Relaxed structures from a DFT study of the CsCl-type IrAl(110) / 7 atomic planes of N-terminated rock-salt TiN(111) / CsCl-type IrAl(110) junction

They can include metastable forms and reference structures, such as a clean host or a free molecule. Learned potentials proposed many of the starting structures, and made any amorphous part.

The stack (Al60Ir60N40Ti30), relaxed in r2SCAN under constraints:
190
Lattice="5.1845 0 0 0 14.7647 0 0 0 41" pbc="T T F"
Ir 1.728 1.23 6.5
Al 4.32 1.23 6.5
Ir 0 3.691 6.5
Al 2.592 3.691 6.5
Al 0.864 6.152 6.5
Ir 3.456 6.152 6.5
Ir 1.728 8.613 6.5
Al 4.32 8.613 6.5
Ir 0 11.074 6.5
Al 2.592 11.074 6.5
Al 0.864 13.534 6.5
Ir 3.456 13.534 6.5
Ir 0 0 8.611
Al 2.592 0 8.611
Al 0.864 2.461 8.611
Ir 3.456 2.461 8.611
Ir 1.728 4.922 8.611
Al 4.32 4.922 8.611
Ir 0 7.382 8.611
Al 2.592 7.382 8.611
Al 0.864 9.843 8.611
Ir 3.456 9.843 8.611
Ir 1.728 12.304 8.611
Al 4.32 12.304 8.611
Ir 1.707 1.232 10.71
Al 4.299 1.226 10.735
Al 2.587 3.683 10.714
Ir 5.167 3.679 10.703
Al 0.866 6.158 10.718
Ir 3.469 6.154 10.689
Ir 1.744 8.613 10.701
Al 4.339 8.619 10.716
Ir 0.009 11.078 10.716
Al 2.606 11.078 10.733
Al 0.851 13.534 10.737
Ir 3.455 13.536 10.734
Al 2.526 0.048 12.809
Al 0.833 2.462 12.813
Ir 1.731 4.917 12.753
Al 4.319 4.925 12.783
Ir 0.011 7.391 12.823
Al 2.623 7.358 12.779
Al 0.926 9.8 12.811
Ir 3.507 9.845 12.804
Ir 1.715 12.297 12.809
Ir 5.149 0.011 12.857
Ir 3.409 2.459 12.852
Al 4.322 12.294 12.922
Ir 0.055 3.755 14.782
Ir 3.464 6.098 14.783
Ir 1.914 8.499 14.802
Ir 3.237 13.704 14.835
Ir 1.594 1.322 14.879
Ir 0.213 10.864 14.853
Al 0.86 6.167 15.005
Al 2.753 11.109 15.005
Al 0.672 13.45 15.028
Al 4.223 1.334 15.188
Al 2.626 3.725 15.167
Al 4.46 8.499 15.334
N 2.91 2.263 16.554
N 0.301 0.846 16.664
N 2.844 5.242 16.669
N 2.926 8.339 16.703
N 0.146 9.744 16.701
N 0.342 3.82 16.819
N 0.318 6.756 16.77
N 0.319 12.738 16.783
N 2.919 14.143 16.823
N 2.849 11.184 16.874
Ti 1.171 2.322 17.722
Ti 3.735 6.719 17.71
Ti 1.203 8.262 17.687
Ti 1.122 11.197 17.734
Ti 3.754 12.684 17.729
Ti 3.824 3.833 17.76
Ti 1.203 14.16 17.849
Ti 3.753 0.853 17.919
Ti 1.163 5.307 17.896
Ti 3.719 9.738 17.965
N 2.033 0.874 19.063
N 4.652 2.344 19.059
N 2.05 3.815 19.075
N 4.605 5.293 19.062
N 2.048 6.793 19.06
N 4.614 8.242 19.096
N 1.98 9.715 19.095
N 4.611 11.207 19.104
N 2.024 12.67 19.108
N 4.624 14.148 19.095
Ti 0.371 0.878 20.302
Ti 2.898 2.335 20.272
Ti 0.264 3.807 20.287
Ti 2.931 5.315 20.295
Ti 0.299 6.773 20.304
Ti 2.852 8.231 20.314
Ti 0.333 9.739 20.322
Ti 2.885 11.211 20.336
Ti 0.227 12.668 20.307
Ti 2.891 14.156 20.304
N 3.758 0.876 21.501
N 1.171 2.339 21.505
N 3.803 3.831 21.514
N 1.168 5.304 21.513
N 3.735 6.753 21.548
N 1.177 8.253 21.547
N 3.732 9.731 21.534
N 1.13 11.202 21.55
N 3.75 12.672 21.546
N 1.158 14.163 21.514
Ti 2.064 3.809 22.644
Ti 4.619 8.24 22.712
Ti 2.029 12.693 22.69
Ti 1.958 9.713 22.848
Ti 4.58 14.151 22.76
Ti 2.028 0.863 22.88
Ti 4.66 2.349 22.874
Ti 4.579 5.284 22.922
Ti 2.047 6.827 22.9
Ti 4.611 11.225 22.887
N 2.933 2.363 23.734
N 0.279 0.808 23.826
N 0.28 6.791 23.838
N 0.256 9.726 23.79
N 2.864 14.168 23.786
N 0.452 3.802 23.908
N 2.857 5.207 23.906
N 2.938 8.304 23.94
N 0.296 12.7 23.945
N 2.872 11.283 24.055
Al 1.324 5.045 25.277
Al 3.157 9.82 25.441
Al 1.56 12.212 25.421
Al 5.11 0.094 25.58
Al 3.03 2.436 25.604
Al 4.923 7.378 25.603
Ir 4.188 12.223 25.73
Ir 0.385 2.68 25.756
Ir 3.869 5.046 25.806
Ir 2.319 7.447 25.826
Ir 0.543 9.79 25.827
Ir 2.546 14.606 25.774
Al 1.461 1.251 27.687
Ir 4.068 1.248 27.8
Ir 2.276 3.7 27.805
Al 4.857 3.745 27.797
Ir 0.587 6.154 27.786
Al 3.16 6.187 27.829
Al 1.464 8.62 27.826
Ir 2.373 11.086 27.757
Al 4.95 11.083 27.796
Ir 0.634 13.534 27.752
Al 3.256 13.497 27.8
Ir 4.052 8.628 27.856
Ir 2.328 0.009 29.875
Al 4.931 0.011 29.872
Ir 0.589 2.467 29.893
Al 3.177 2.467 29.876
Al 1.444 4.926 29.893
Ir 4.039 4.932 29.907
Ir 2.314 7.391 29.92
Al 4.916 7.387 29.891
Ir 0.615 9.866 29.906
Al 3.196 9.862 29.895
Al 1.484 12.319 29.873
Ir 4.076 12.313 29.899
Al 1.463 1.241 31.997
Ir 4.055 1.241 31.997
Ir 2.327 3.702 31.997
Al 4.919 3.702 31.997
Ir 0.599 6.163 31.997
Al 3.191 6.163 31.997
Al 1.463 8.623 31.997
Ir 4.055 8.623 31.997
Ir 2.327 11.084 31.997
Al 4.919 11.084 31.997
Ir 0.599 13.545 31.997
Al 3.191 13.545 31.997
Ir 2.327 0.011 34.109
Al 4.919 0.011 34.109
Ir 0.599 2.472 34.109
Al 3.191 2.472 34.109
Al 1.463 4.932 34.109
Ir 4.055 4.932 34.109
Ir 2.327 7.393 34.109
Al 4.919 7.393 34.109
Ir 0.599 9.854 34.109
Al 3.191 9.854 34.109
Al 1.463 12.315 34.109
Ir 4.055 12.315 34.109

The stack (Al60Ir60N40Ti30), relaxed in r2SCAN under constraints:
190
Lattice="5.1845 0 0 0 14.7647 0 0 0 41" pbc="T T F"
Ir 1.728 1.23 6.5
Al 4.32 1.23 6.5
Ir 0 3.691 6.5
Al 2.592 3.691 6.5
Al 0.864 6.152 6.5
Ir 3.456 6.152 6.5
Ir 1.728 8.613 6.5
Al 4.32 8.613 6.5
Ir 0 11.074 6.5
Al 2.592 11.074 6.5
Al 0.864 13.534 6.5
Ir 3.456 13.534 6.5
Ir 0 0 8.611
Al 2.592 0 8.611
Al 0.864 2.461 8.611
Ir 3.456 2.461 8.611
Ir 1.728 4.922 8.611
Al 4.32 4.922 8.611
Ir 0 7.382 8.611
Al 2.592 7.382 8.611
Al 0.864 9.843 8.611
Ir 3.456 9.843 8.611
Ir 1.728 12.304 8.611
Al 4.32 12.304 8.611
Ir 1.736 1.234 10.717
Al 4.333 1.235 10.734
Al 2.579 3.691 10.736
Ir 5.183 3.693 10.734
Al 0.843 6.148 10.736
Ir 3.435 6.153 10.709
Ir 1.711 8.601 10.703
Al 4.315 8.605 10.714
Ir 0.013 11.075 10.689
Al 2.595 11.079 10.718
Al 0.882 13.54 10.716
Ir 3.471 13.535 10.703
Ir 0.048 0.001 12.808
Ir 3.442 2.455 12.808
Al 4.256 4.968 12.808
Al 2.566 7.381 12.81
Al 0.863 9.843 12.786
Ir 3.46 9.838 12.752
Ir 1.736 12.312 12.821
Al 4.347 12.277 12.78
Al 2.651 14.724 12.815
Al 0.866 2.453 12.921
Ir 1.695 4.933 12.858
Ir 5.139 7.379 12.851
Ir 4.968 3.861 14.836
Ir 1.797 8.671 14.778
Ir 0.006 11.016 14.784
Ir 3.63 13.414 14.801
Ir 1.939 1.037 14.854
Ir 3.328 6.243 14.879
Al 4.476 1.268 15
Al 2.41 3.624 15.036
Al 2.582 11.085 15.009
Al 0.772 6.258 15.179
Al 4.371 8.649 15.198
Al 0.987 13.435 15.297
N 4.636 7.171 16.557
N 2.024 5.75 16.666
N 4.573 10.14 16.678
N 4.64 13.235 16.698
N 1.854 14.649 16.687
N 2.04 2.878 16.776
N 4.636 4.287 16.826
N 2.039 8.715 16.825
N 2.043 11.644 16.781
N 4.572 1.322 16.868
Ti 2.839 1.329 17.701
Ti 0.283 2.827 17.731
Ti 2.896 7.234 17.701
Ti 0.271 11.623 17.685
Ti 2.913 13.163 17.689
Ti 0.345 8.738 17.842
Ti 2.905 4.297 17.885
Ti 0.299 5.749 17.899
Ti 2.878 10.193 17.897
Ti 0.245 14.629 17.962
N 1.149 1.343 19.106
N 3.75 2.809 19.105
N 1.157 4.288 19.086
N 3.768 5.78 19.076
N 1.187 7.247 19.079
N 3.765 8.711 19.078
N 1.14 10.198 19.075
N 3.764 11.686 19.068
N 1.15 13.136 19.082
N 3.689 14.621 19.073
Ti 4.564 1.334 20.321
Ti 1.966 2.813 20.28
Ti 4.666 4.294 20.332
Ti 2.067 5.773 20.291
Ti 4.571 7.25 20.298
Ti 2.048 8.72 20.306
Ti 4.66 10.188 20.336
Ti 1.971 11.684 20.277
Ti 4.584 13.152 20.306
Ti 2.06 14.622 20.314
N 2.863 1.327 21.536
N 0.29 2.819 21.526
N 2.881 4.298 21.507
N 0.298 5.764 21.506
N 2.942 7.251 21.54
N 0.296 8.736 21.531
N 2.867 10.186 21.544
N 0.307 11.674 21.538
N 2.866 13.16 21.535
N 0.26 14.625 21.533
Ti 1.148 1.358 22.712
Ti 3.726 2.81 22.728
Ti 1.202 7.243 22.65
Ti 3.753 11.679 22.715
Ti 1.101 13.134 22.771
Ti 1.164 4.28 22.881
Ti 3.792 5.778 22.911
Ti 3.718 8.709 22.923
Ti 1.176 10.249 22.926
Ti 3.735 14.638 22.911
N 2.059 5.785 23.744
N 1.995 2.82 23.786
N 4.591 4.229 23.836
N 4.589 10.228 23.832
N 4.592 13.157 23.787
N 4.607 1.357 23.946
N 4.776 7.223 23.925
N 1.991 8.637 23.914
N 2.059 11.732 23.934
N 1.995 14.702 24.055
Al 0.459 8.44 25.313
Al 0.675 0.85 25.433
Al 2.26 13.224 25.415
Al 4.222 3.487 25.576
Al 2.155 5.841 25.612
Al 4.049 10.788 25.603
Ir 3.303 0.866 25.733
Ir 1.664 3.247 25.776
Ir 4.692 6.074 25.759
Ir 3 8.459 25.811
Ir 1.44 10.857 25.828
Ir 4.834 13.202 25.835
Al 0.581 4.656 27.691
Al 2.375 2.141 27.804
Ir 4.937 2.176 27.754
Ir 3.189 4.654 27.804
Ir 1.398 7.108 27.805
Al 3.98 7.15 27.798
Al 2.283 9.597 27.832
Ir 4.895 9.562 27.792
Al 0.584 12.031 27.827
Ir 1.492 14.495 27.761
Al 4.065 14.493 27.803
Ir 3.171 12.036 27.861
Al 0.604 0.961 29.877
Ir 3.196 0.956 29.904
Ir 1.448 3.417 29.878
Al 4.052 3.418 29.876
Al 2.299 5.874 29.879
Ir 4.895 5.875 29.895
Al 0.565 8.334 29.896
Ir 3.16 8.339 29.909
Ir 1.434 10.799 29.924
Al 4.036 10.796 29.895
Al 2.316 13.269 29.899
Ir 4.92 13.274 29.91
Al 2.311 2.188 32.001
Ir 4.903 2.188 32.001
Al 0.583 4.649 32.001
Ir 3.175 4.649 32.001
Ir 1.447 7.11 32.001
Al 4.039 7.11 32.001
Al 2.311 9.57 32.001
Ir 4.903 9.57 32.001
Al 0.583 12.031 32.001
Ir 3.175 12.031 32.001
Ir 1.447 14.492 32.001
Al 4.039 14.492 32.001
Al 0.583 0.958 34.112
Ir 3.175 0.958 34.112
Ir 1.447 3.418 34.112
Al 4.039 3.418 34.112
Al 2.311 5.879 34.112
Ir 4.903 5.879 34.112
Al 0.583 8.34 34.112
Ir 3.175 8.34 34.112
Ir 1.447 10.801 34.112
Al 4.039 10.801 34.112
Al 2.311 13.262 34.112
Ir 4.903 13.262 34.112

The stack (Al60Ir60N40Ti30), relaxed in r2SCAN under constraints:
190
Lattice="5.1845 0 0 0 14.7647 0 0 0 41" pbc="T T F"
Ir 1.728 1.23 6.5
Al 4.32 1.23 6.5
Ir 0 3.691 6.5
Al 2.592 3.691 6.5
Al 0.864 6.152 6.5
Ir 3.456 6.152 6.5
Ir 1.728 8.613 6.5
Al 4.32 8.613 6.5
Ir 0 11.074 6.5
Al 2.592 11.074 6.5
Al 0.864 13.534 6.5
Ir 3.456 13.534 6.5
Ir 0 0 8.611
Al 2.592 0 8.611
Al 0.864 2.461 8.611
Ir 3.456 2.461 8.611
Ir 1.728 4.922 8.611
Al 4.32 4.922 8.611
Ir 0 7.382 8.611
Al 2.592 7.382 8.611
Al 0.864 9.843 8.611
Ir 3.456 9.843 8.611
Ir 1.728 12.304 8.611
Al 4.32 12.304 8.611
Ir 1.742 1.232 10.688
Al 4.324 1.236 10.716
Ir 0.014 3.692 10.7
Al 2.609 3.699 10.715
Al 0.876 6.159 10.734
Ir 3.464 6.158 10.717
Ir 1.728 8.615 10.736
Al 4.308 8.614 10.74
Al 2.573 11.069 10.738
Ir 5.164 11.074 10.711
Al 0.861 13.525 10.713
Ir 3.441 13.521 10.702
Ir 0.005 14.759 12.749
Al 2.592 0 12.782
Al 0.893 2.436 12.776
Ir 3.466 2.472 12.817
Ir 1.774 4.925 12.806
Al 4.379 4.881 12.807
Ir 5.173 7.379 12.811
Al 0.8 9.889 12.815
Al 4.294 12.301 12.812
Al 2.593 7.378 12.929
Ir 3.423 9.855 12.864
Ir 1.683 12.3 12.851
Ir 1.737 1.178 14.778
Ir 0.178 3.575 14.799
Ir 3.674 5.95 14.845
Ir 1.508 8.793 14.849
Ir 3.523 13.594 14.776
Ir 5.054 11.165 14.884
Al 4.315 1.242 14.988
Al 1.027 6.201 15.008
Al 4.134 8.536 15.051
Al 2.501 11.181 15.191
Al 0.915 13.568 15.185
Al 2.725 3.592 15.299
N 1.173 12.097 16.565
N 1.112 0.306 16.662
N 1.191 3.416 16.685
N 3.596 4.828 16.684
N 3.749 10.681 16.686
N 3.776 1.821 16.755
N 3.761 7.829 16.805
N 1.185 9.228 16.844
N 3.758 13.639 16.822
N 1.124 6.275 16.877
Ti 2.005 1.801 17.666
Ti 4.644 3.332 17.706
Ti 4.562 6.271 17.688
Ti 4.616 12.172 17.715
Ti 2.008 7.77 17.789
Ti 2.061 13.67 17.836
Ti 4.615 0.36 17.855
Ti 1.98 4.807 17.943
Ti 4.633 9.233 17.903
Ti 2.028 10.678 17.909
N 0.308 1.857 19.044
N 2.862 0.364 19.059
N 2.884 3.316 19.052
N 0.259 4.809 19.077
N 2.898 6.288 19.12
N 0.304 7.759 19.129
N 2.887 9.235 19.12
N 0.304 10.715 19.109
N 2.904 12.178 19.087
N 0.292 13.635 19.056
Ti 3.691 1.851 20.238
Ti 1.144 0.363 20.292
Ti 1.167 3.306 20.3
Ti 3.796 4.794 20.293
Ti 1.112 6.289 20.324
Ti 3.741 7.777 20.317
Ti 3.764 10.72 20.325
Ti 1.13 12.207 20.319
Ti 3.778 13.641 20.298
Ti 1.217 9.232 20.379
N 4.604 0.368 21.508
N 2.021 1.848 21.497
N 4.604 3.324 21.488
N 2.01 4.795 21.497
N 4.649 6.274 21.54
N 2.004 13.669 21.53
N 2.024 7.767 21.565
N 4.6 9.226 21.573
N 2.046 10.719 21.558
N 4.616 12.213 21.561
Ti 2.88 0.405 22.708
Ti 0.275 1.85 22.715
Ti 2.928 6.276 22.674
Ti 2.9 3.313 22.828
Ti 0.293 10.723 22.762
Ti 2.847 12.178 22.78
Ti 0.346 4.812 22.929
Ti 0.264 7.751 22.91
Ti 0.292 13.675 22.902
Ti 2.903 9.282 22.952
N 3.784 4.808 23.74
N 3.723 1.855 23.773
N 1.147 3.255 23.812
N 1.15 12.209 23.795
N 1.159 0.402 23.931
N 1.312 6.255 23.933
N 3.717 7.667 23.932
N 1.132 9.262 23.862
N 3.796 10.777 23.955
N 3.735 13.751 24.052
Al 2.182 7.492 25.317
Al 3.993 12.281 25.432
Al 2.407 14.668 25.426
Al 0.774 2.549 25.566
Al 3.881 4.883 25.609
Al 0.592 9.842 25.629
Ir 5.039 14.683 25.733
Ir 3.4 2.29 25.768
Ir 1.233 5.134 25.772
Ir 4.729 7.509 25.818
Ir 3.171 9.905 25.839
Ir 1.385 12.254 25.842
Al 2.315 3.705 27.688
Ir 1.485 1.229 27.754
Al 4.108 1.194 27.802
Ir 4.92 3.704 27.806
Al 0.529 6.202 27.81
Ir 3.134 6.159 27.812
Ir 1.442 8.612 27.8
Al 4.015 8.648 27.841
Al 2.316 11.084 27.836
Al 0.614 13.547 27.806
Ir 3.225 13.549 27.766
Ir 4.903 11.09 27.868
Al 2.335 0.015 29.88
Ir 4.928 0.01 29.907
Al 0.6 2.47 29.878
Ir 3.18 2.468 29.881
Ir 1.444 4.925 29.9
Al 4.032 4.925 29.883
Al 2.299 7.385 29.903
Ir 4.894 7.392 29.917
Al 0.584 9.848 29.901
Ir 3.166 9.852 29.93
Ir 1.467 12.327 29.915
Al 4.048 12.323 29.904
Ir 1.452 1.241 32.006
Al 4.044 1.241 32.006
Al 2.316 3.702 32.006
Ir 4.908 3.702 32.006
Al 0.588 6.162 32.006
Ir 3.18 6.162 32.006
Ir 1.452 8.623 32.006
Al 4.044 8.623 32.006
Al 2.316 11.084 32.006
Ir 4.908 11.084 32.006
Al 0.588 13.545 32.006
Ir 3.18 13.545 32.006
Al 2.316 0.01 34.117
Ir 4.908 0.01 34.117
Al 0.588 2.471 34.117
Ir 3.18 2.471 34.117
Ir 1.452 4.932 34.117
Al 4.044 4.932 34.117
Al 2.316 7.393 34.117
Ir 4.908 7.393 34.117
Al 0.588 9.854 34.117
Ir 3.18 9.854 34.117
Ir 1.452 12.314 34.117
Al 4.044 12.314 34.117

The stack (Al59Ir59N40Ti30), relaxed in r2SCAN under constraints:
188
Lattice="5.1845 0 0 0 14.7647 0 0 0 41" pbc="T T F"
Ir 1.728 1.23 6.5
Al 4.32 1.23 6.5
Ir 0 3.691 6.5
Al 2.592 3.691 6.5
Al 0.864 6.152 6.5
Ir 3.456 6.152 6.5
Ir 1.728 8.613 6.5
Al 4.32 8.613 6.5
Ir 0 11.074 6.5
Al 2.592 11.074 6.5
Al 0.864 13.534 6.5
Ir 3.456 13.534 6.5
Ir 0 0 8.611
Al 2.592 0 8.611
Al 0.864 2.461 8.611
Ir 3.456 2.461 8.611
Ir 1.728 4.922 8.611
Al 4.32 4.922 8.611
Ir 0 7.382 8.611
Al 2.592 7.382 8.611
Al 0.864 9.843 8.611
Ir 3.456 9.843 8.611
Ir 1.728 12.304 8.611
Al 4.32 12.304 8.611
Ir 1.741 1.233 10.688
Al 4.324 1.237 10.716
Ir 0.015 3.692 10.701
Al 2.61 3.698 10.716
Al 0.877 6.157 10.734
Ir 3.464 6.157 10.717
Ir 1.727 8.614 10.735
Al 4.308 8.613 10.738
Al 2.572 11.069 10.736
Ir 5.164 11.075 10.709
Al 0.86 13.527 10.712
Ir 3.44 13.522 10.702
Al 2.592 0.002 12.781
Al 0.893 2.437 12.778
Ir 3.467 2.471 12.818
Ir 1.775 4.923 12.807
Al 4.38 4.879 12.811
Ir 5.172 7.377 12.81
Al 0.798 9.89 12.811
Ir 1.682 12.301 12.848
Al 4.293 12.303 12.809
Ir 0.005 14.76 12.75
Al 2.593 7.375 12.926
Ir 3.422 9.854 12.86
Ir 1.738 1.178 14.778
Ir 0.182 3.575 14.802
Ir 1.508 8.791 14.841
Ir 3.522 13.595 14.774
Ir 3.675 5.949 14.85
Ir 5.054 11.166 14.879
Al 4.317 1.244 14.996
Al 1.027 6.196 15.006
Al 4.136 8.528 15.034
Al 2.501 11.185 15.176
Al 0.909 13.571 15.18
Al 2.728 3.586 15.313
N 1.175 12.098 16.556
N 1.113 0.309 16.665
N 1.187 3.411 16.696
N 3.589 4.82 16.691
N 3.752 10.686 16.672
N 3.77 1.824 16.764
N 3.761 7.819 16.789
N 1.181 9.221 16.834
N 3.77 13.641 16.819
N 1.123 6.26 16.877
Ti 1.998 1.803 17.677
Ti 4.648 3.329 17.726
Ti 4.565 6.267 17.693
Ti 4.631 12.172 17.717
Ti 2.007 7.761 17.767
Ti 2.072 13.675 17.815
Ti 4.604 0.369 17.864
Ti 4.641 9.228 17.874
Ti 2.046 10.681 17.892
Ti 1.983 4.797 17.953
N 2.867 0.366 19.061
N 0.31 1.859 19.058
N 2.88 3.311 19.078
N 0.247 4.796 19.085
N 2.893 6.277 19.118
N 0.298 7.748 19.107
N 2.893 9.233 19.093
N 0.305 10.716 19.089
N 2.896 12.181 19.073
N 0.297 13.639 19.063
Ti 1.15 0.373 20.278
Ti 3.71 1.842 20.253
Ti 1.157 3.311 20.341
Ti 3.791 4.796 20.326
Ti 1.09 6.265 20.313
Ti 3.723 7.774 20.292
Ti 1.201 9.231 20.332
Ti 3.748 10.72 20.327
Ti 1.132 12.196 20.307
Ti 3.759 13.616 20.302
N 4.628 0.373 21.49
N 2.019 1.85 21.513
N 1.998 4.787 21.526
N 4.623 6.266 21.541
N 2.026 7.777 21.512
N 4.616 9.244 21.534
N 2.056 10.711 21.545
N 4.612 12.197 21.545
N 2.003 13.645 21.513
N 4.619 3.332 21.557
Ti 2.865 6.287 22.639
Ti 2.891 0.376 22.704
Ti 0.346 10.735 22.724
Ti 0.284 1.863 22.809
Ti 2.914 3.343 22.842
Ti 0.318 7.753 22.783
Ti 0.278 13.659 22.83
Ti 2.876 12.163 22.86
Ti 0.282 4.781 23.035
Ti 2.957 9.27 22.95
N 3.743 1.812 23.745
N 1.195 6.319 23.765
N 1.218 9.27 23.787
N 3.687 13.656 23.775
N 1.224 0.366 23.895
N 3.711 7.688 23.868
N 1.205 3.261 23.969
N 3.649 4.864 23.952
N 3.889 10.708 23.982
N 1.091 12.2 23.99
Al 1.4 1.687 25.39
Al 3.521 6.276 25.356
Al 5.035 11.424 25.379
Ir 2.431 3.97 25.621
Al 1.526 8.849 25.576
Ir 4.077 8.792 25.608
Ir 0.711 13.931 25.569
Al 3.285 13.95 25.565
Ir 4.034 1.621 25.706
Ir 0.862 6.384 25.711
Ir 0.622 10.155 27.535
Al 3.198 10.193 27.509
Al 1.605 12.575 27.513
Ir 4.171 12.605 27.544
Al 5.027 0.308 27.642
Al 4.99 7.67 27.649
Ir 2.418 0.321 27.689
Ir 0.691 2.754 27.674
Al 3.28 2.832 27.67
Al 1.574 5.157 27.676
Ir 4.156 5.236 27.669
Ir 2.409 7.679 27.712
Al 1.542 1.543 29.74
Al 5.014 3.997 29.744
Al 3.299 6.453 29.74
Al 1.538 8.935 29.721
Ir 4.138 8.935 29.742
Ir 2.412 11.382 29.682
Al 5.005 11.381 29.707
Ir 0.698 13.829 29.736
Al 3.295 13.829 29.719
Ir 4.141 1.533 29.758
Ir 2.423 3.997 29.779
Ir 0.699 6.461 29.763
Ir 2.42 0.308 31.84
Al 5.013 0.308 31.84
Ir 0.692 2.769 31.84
Al 3.285 2.769 31.84
Al 1.556 5.23 31.84
Ir 4.149 5.23 31.84
Ir 2.42 7.691 31.84
Al 5.013 7.691 31.84
Ir 0.692 10.151 31.84
Al 3.285 10.151 31.84
Al 1.556 12.612 31.84
Ir 4.149 12.612 31.84
Al 1.556 1.539 33.951
Ir 4.149 1.539 33.951
Ir 2.42 3.999 33.951
Al 5.013 3.999 33.951
Ir 0.692 6.46 33.951
Al 3.285 6.46 33.951
Al 1.556 8.921 33.951
Ir 4.149 8.921 33.951
Ir 2.42 11.382 33.951
Al 5.013 11.382 33.951
Ir 0.692 13.843 33.951
Al 3.285 13.843 33.951

The stack (Al59Ir59N40Ti30), relaxed in r2SCAN under constraints:
188
Lattice="5.1845 0 0 0 14.7647 0 0 0 41" pbc="T T F"
Ir 1.728 1.23 6.5
Al 4.32 1.23 6.5
Ir 0 3.691 6.5
Al 2.592 3.691 6.5
Al 0.864 6.152 6.5
Ir 3.456 6.152 6.5
Ir 1.728 8.613 6.5
Al 4.32 8.613 6.5
Ir 0 11.074 6.5
Al 2.592 11.074 6.5
Al 0.864 13.534 6.5
Ir 3.456 13.534 6.5
Ir 0 0 8.611
Al 2.592 0 8.611
Al 0.864 2.461 8.611
Ir 3.456 2.461 8.611
Ir 1.728 4.922 8.611
Al 4.32 4.922 8.611
Ir 0 7.382 8.611
Al 2.592 7.382 8.611
Al 0.864 9.843 8.611
Ir 3.456 9.843 8.611
Ir 1.728 12.304 8.611
Al 4.32 12.304 8.611
Ir 1.741 1.233 10.688
Al 4.323 1.237 10.716
Ir 0.015 3.694 10.703
Al 2.61 3.699 10.716
Al 0.876 6.158 10.736
Ir 3.464 6.156 10.718
Ir 1.727 8.614 10.735
Al 4.308 8.611 10.739
Al 2.572 11.068 10.735
Ir 5.164 11.074 10.709
Al 0.86 13.526 10.712
Ir 3.44 13.522 10.701
Ir 0.004 14.759 12.749
Al 2.592 0.002 12.779
Al 0.892 2.437 12.778
Ir 3.466 2.472 12.818
Ir 1.778 4.924 12.811
Al 4.38 4.884 12.817
Ir 5.171 7.376 12.813
Al 0.801 9.889 12.811
Ir 1.684 12.301 12.848
Al 4.294 12.302 12.808
Al 2.595 7.374 12.928
Ir 3.423 9.854 12.86
Ir 1.736 1.176 14.777
Ir 0.177 3.574 14.803
Ir 1.507 8.78 14.839
Ir 3.519 13.592 14.774
Ir 3.674 5.953 14.862
Ir 5.058 11.163 14.875
Al 4.312 1.244 14.991
Al 1.027 6.192 15.015
Al 4.128 8.54 15.048
Al 2.504 11.172 15.177
Al 0.907 13.563 15.17
Al 2.722 3.592 15.302
N 1.184 12.083 16.547
N 1.122 0.297 16.656
N 1.191 3.407 16.695
N 3.599 4.813 16.699
N 3.767 10.657 16.66
N 3.783 1.811 16.765
N 3.77 7.792 16.794
N 1.197 9.198 16.833
N 3.786 13.631 16.812
N 1.124 6.247 16.885
Ti 2.011 1.788 17.672
Ti 4.651 3.321 17.706
Ti 4.573 6.254 17.723
Ti 4.629 12.148 17.724
Ti 2.013 7.743 17.788
Ti 2.084 13.651 17.789
Ti 4.627 0.352 17.857
Ti 4.643 9.21 17.871
Ti 2.04 10.655 17.889
Ti 1.99 4.787 17.961
N 0.316 1.846 19.046
N 0.31 13.622 19.046
N 2.871 0.347 19.05
N 2.887 3.301 19.072
N 0.256 4.79 19.111
N 2.892 6.262 19.134
N 0.311 7.727 19.13
N 2.904 9.208 19.107
N 0.317 10.69 19.082
N 2.915 12.165 19.056
Ti 3.712 1.848 20.246
Ti 1.156 0.342 20.277
Ti 1.158 3.279 20.309
Ti 3.778 4.788 20.346
Ti 1.151 6.265 20.344
Ti 3.741 7.742 20.324
Ti 1.212 9.224 20.328
Ti 3.784 10.704 20.291
Ti 1.174 12.191 20.285
Ti 3.773 13.618 20.287
N 4.623 0.345 21.489
N 2.024 1.83 21.501
N 4.598 3.303 21.514
N 4.613 6.257 21.547
N 4.619 9.213 21.517
N 2.071 10.704 21.515
N 4.626 12.189 21.52
N 2.028 13.634 21.515
N 2.008 4.792 21.556
N 2.043 7.727 21.569
Ti 2.887 0.37 22.676
Ti 0.278 1.821 22.734
Ti 0.316 10.689 22.703
Ti 0.309 7.741 22.844
Ti 0.308 13.648 22.832
Ti 2.874 3.288 22.898
Ti 0.309 4.791 22.877
Ti 2.925 9.207 22.902
Ti 2.859 12.148 22.855
Ti 2.821 6.297 22.968
N 3.743 1.797 23.748
N 1.174 9.271 23.749
N 1.117 3.265 23.834
N 3.767 4.769 23.832
N 1.139 12.15 23.768
N 1.211 0.359 23.931
N 1.095 6.283 23.929
N 3.771 7.722 23.907
N 3.854 10.716 23.905
N 3.794 13.698 24.001
Al 4.214 12.052 25.397
Al 2.574 14.513 25.39
Al 1.031 2.41 25.513
Ir 5.013 7.215 25.529
Al 4.07 4.692 25.648
Al 0.917 9.517 25.589
Ir 3.458 9.638 25.733
Ir 1.623 12.048 25.745
Ir 0.035 14.459 25.661
Ir 3.598 2.114 25.752
Al 0.957 5.866 27.426
Al 2.569 3.483 27.627
Al 4.349 0.933 27.727
Ir 1.722 0.96 27.675
Ir 0.033 3.46 27.67
Ir 3.481 5.883 27.718
Ir 1.742 8.31 27.695
Al 4.33 8.311 27.677
Al 2.584 10.791 27.713
Ir 5.174 10.806 27.745
Al 0.856 13.286 27.717
Ir 3.468 13.275 27.676
Al 0.866 2.212 29.774
Ir 3.448 2.198 29.788
Ir 1.731 4.661 29.777
Al 4.333 4.672 29.768
Ir 0.019 7.115 29.802
Al 2.598 7.109 29.787
Al 0.871 9.545 29.768
Ir 3.457 9.571 29.808
Ir 1.733 12.04 29.803
Al 4.317 12.038 29.791
Ir 0.006 14.502 29.81
Al 2.596 14.506 29.779
Ir 1.732 0.964 31.892
Al 4.324 0.964 31.892
Ir 0.004 3.425 31.892
Al 2.596 3.425 31.892
Al 0.868 5.886 31.892
Ir 3.46 5.886 31.892
Ir 1.732 8.347 31.892
Al 4.324 8.347 31.892
Ir 0.004 10.807 31.892
Al 2.596 10.807 31.892
Al 0.868 13.268 31.892
Ir 3.46 13.268 31.892
Al 0.868 2.195 34.003
Ir 3.46 2.195 34.003
Ir 1.732 4.655 34.003
Al 4.324 4.655 34.003
Ir 0.004 7.116 34.003
Al 2.596 7.116 34.003
Al 0.868 9.577 34.003
Ir 3.46 9.577 34.003
Ir 1.732 12.038 34.003
Al 4.324 12.038 34.003
Ir 0.004 14.499 34.003
Al 2.596 14.499 34.003
